Relaxed crystal structures

Rb3NiF6 (I4/m), relaxed in r2SCAN+U:
{"group": "I4/m", "cell": {"a": 6.115, "c": 9.397}, "sites": [["Ni", "2a", 0, 0, 0], ["Rb", "2b", 0, 0, 0.5], ["Rb", "4d", 0, 0.5, 0.25], ["F", "4e", 0, 0, 0.2151], ["F", "8h", 0.2664, 0.1314, 0]]}

Rb3NiF6 (I4/m), relaxed in r2SCAN+U:
{"group": "I4/m", "cell": {"a": 6.214, "c": 9.283}, "sites": [["Ni", "2a", 0, 0, 0], ["Rb", "2b", 0, 0, 0.5], ["Rb", "4d", 0, 0.5, 0.25], ["F", "4e", 0, 0, 0.2118], ["F", "8h", 0.2703, 0.1366, 0]]}

NiF4 (Cmce), relaxed in r2SCAN+U:
{"group": "Cmce", "cell": {"a": 5.086, "b": 9.89, "c": 4.536}, "sites": [["Ni", "4a", 0, 0, 0], ["F", "8e", 0.25, 0.0732, 0.25], ["F", "8f", 0, 0.1504, 0.8006]]}

NiF4 (Cmce), no spin, relaxed in r2SCAN+U:
{"group": "Cmce", "cell": {"a": 5.088, "b": 9.786, "c": 4.419}, "sites": [["Ni", "4a", 0, 0, 0], ["F", "8e", 0.25, 0.073, 0.25], ["F", "8f", 0, 0.1539, 0.8037]]}

Ni2F7 (Cm), relaxed in r2SCAN+U:
{"group": "Cm", "cell": {"a": 10.851, "b": 5.483, "c": 4.719, "beta": 127.98}, "sites": [["Ni", "2a", 0.868, 0, 0], ["Ni", "2a", 0.1375, 0, 0.0082], ["F", "4b", 0.9937, 0.2184, 0.0149], ["F", "4b", 0.7465, 0.2309, -0.0192], ["F", "2a", -0.0061, 0, 0.4948], ["F", "2a", 0.7502, 0, 0.5377], ["F", "2a", 0.2694, 0, 0.4776]]}

LiNiF4 (P2), relaxed in r2SCAN+U:
{"group": "P2", "cell": {"a": 4.508, "b": 5.535, "c": 5.011, "beta": 95.07}, "sites": [["Ni", "1a", 0, 0.15, 0], ["Ni", "1b", 0, 0.8556, 0.5], ["Li", "1c", 0.5, 0.6514, 0], ["Li", "1d", 0.5, 0.4056, 0.5], ["F", "2e", 0.2122, 0.1347, 0.7142], ["F", "2e", 0.227, 0.9166, 0.1665], ["F", "2e", 0.236, 0.3726, 0.1572], ["F", "2e", 0.2796, 0.6346, 0.6715]]}

Ni3F8 (P2), relaxed in r2SCAN+U:
{"group": "P2", "cell": {"a": 4.711, "b": 5.831, "c": 4.584, "beta": 92.8}, "sites": [["Ni", "1a", 0, 0, 0], ["Ni", "1a", 0, 0.5026, 0], ["Ni", "1d", 0.5, 0.2416, 0.5], ["F", "2e", 0.3227, 0.0172, 0.2879], ["F", "2e", 0.3216, 0.4692, 0.2904], ["F", "2e", 0.1723, 0.2334, 0.7932], ["F", "2e", 0.1639, 0.7746, 0.805]]}

NiF3 (P2/m), relaxed in r2SCAN+U:
{"group": "P2/m", "cell": {"a": 7.201, "b": 3.72, "c": 7.058, "beta": 119.99}, "sites": [["Ni", "1d", 0.5, 0, 0], ["Ni", "1c", 0, 0, 0.5], ["Ni", "1g", 0.5, 0, 0.5], ["F", "1e", 0.5, 0.5, 0], ["F", "1f", 0, 0.5, 0.5], ["F", "1h", 0.5, 0.5, 0.5], ["F", "2m", 0.2023, 0, 0.4185], ["F", "2m", 0.4068, 0, 0.2106], ["F", "2m", 0.1971, 0, 0.7868]]}

NiF3 (Fm-3m), relaxed in r2SCAN+U:
{"group": "Fm-3m", "cell": {"a": 7.452}, "sites": [["Ni", "4a", 0, 0, 0], ["Ni", "4b", 0.5, 0.5, 0.5], ["F", "24e", 0.2588, 0, 0]]}

NiF3 (P312), relaxed in HSE06:
{"group": "P312", "cell": {"a": 4.708, "c": 4.418}, "sites": [["Ni", "1a", 0, 0, 0], ["Ni", "1d", "1/3", "2/3", 0.5], ["F", "6l", 0.0259, 0.3595, 0.2671]]}
